FrK2As (Fm-3m)

The starting structure is a guess, made by putting other elements into another crystal's structure, with its cell estimated from like compounds, by learned potentials and a fit to DFT's volumes.

We optimised the atoms and lattice with plane-wave r2SCAN in our DFT code, keeping the symmetry. We then ran mBEEF (VASP) on the result. For comparison we relaxed it with PBEsol (our DFT code) and the machine-learned potential PET-MAD-S 1.6.

Computing times, on virtual CPUs of a shared Intel Xeon server
Method | k-points | One run
r2SCAN (our DFT code) | 6×6×6 | 48 s on 1 CPU
r2SCAN (VASP) | 6×6×6 | not given
PBEsol (our DFT code) | 6×6×6 | 27 s on 1 CPU
mBEEF (VASP) | 6×6×6 | not given
r2SCAN+D4 (our DFT code) | 6×6×6 | 28 s on 1 CPU
HISS (our DFT code) | 3×3×3 | 63 s on 1 CPU
HSE06 (VASP) | 3×3×3 | not given
PET-MAD-S 1.6 | n/a | under 1 s on 1 CPU
One run is the wall time to compute the 4-atom cell from scratch, at fixed geometry with those k-points, plus any analysis of its bands, orbitals and charges, which differs between methods. Semilocal runs correct the energies, forces and stresses of HISS (our DFT code) and HSE06 (VASP) for a coarse k-mesh, and a single run's time leaves them out.

mBEEF is a meta-GGA that was fitted to molecules, solids and adsorption together. mBEEF typically makes a semiconductor's gap 0.5 eV too narrow.

The crystal is cubic (Fm-3m). Its primitive cell in POSCAR format:
FrK2As
1.0
0 4.1884 4.1884
4.1884 0 4.1884
4.1884 4.1884 0
K As Fr
2 1 1
Direct
0.25 0.25 0.25
0.75 0.75 0.75
0.5 0.5 0.5
0 0 0

Property | Method and value
Band gap (eV) | r2SCAN gives 1.09, PBEsol gives 0.56, mBEEF gives 1.33
Formation energy (eV/atom) | r2SCAN gives −0.405, PBEsol gives −0.253, PET-MAD-S 1.6 gives −0.346
Volume per atom (Å³) | r2SCAN gives 36.74, PBEsol gives 35.71, PET-MAD-S 1.6 gives 36.52
Bulk modulus (GPa) | PBEsol gives 15, PET-MAD-S 1.6 gives 22
Harmonic-mean electron mass (m_e) | r2SCAN gives 0.132, PBEsol gives 0.080, mBEEF gives 0.158
Shear modulus (GPa) | PBEsol gives 7, PET-MAD-S 1.6 gives 9
Debye temperature from elasticity (K) | PBEsol gives 131, PET-MAD-S 1.6 gives 142
Highest TO phonon at Γ (cm⁻¹) | PBEsol gives 115, PET-MAD-S 1.6 gives 114

In r2SCAN the gap is direct; the valence edge is mainly As p; the conduction edge is mainly Fr s, K s and As s.

At 0 K, PBEsol finds no imaginary vibration at the zone centre.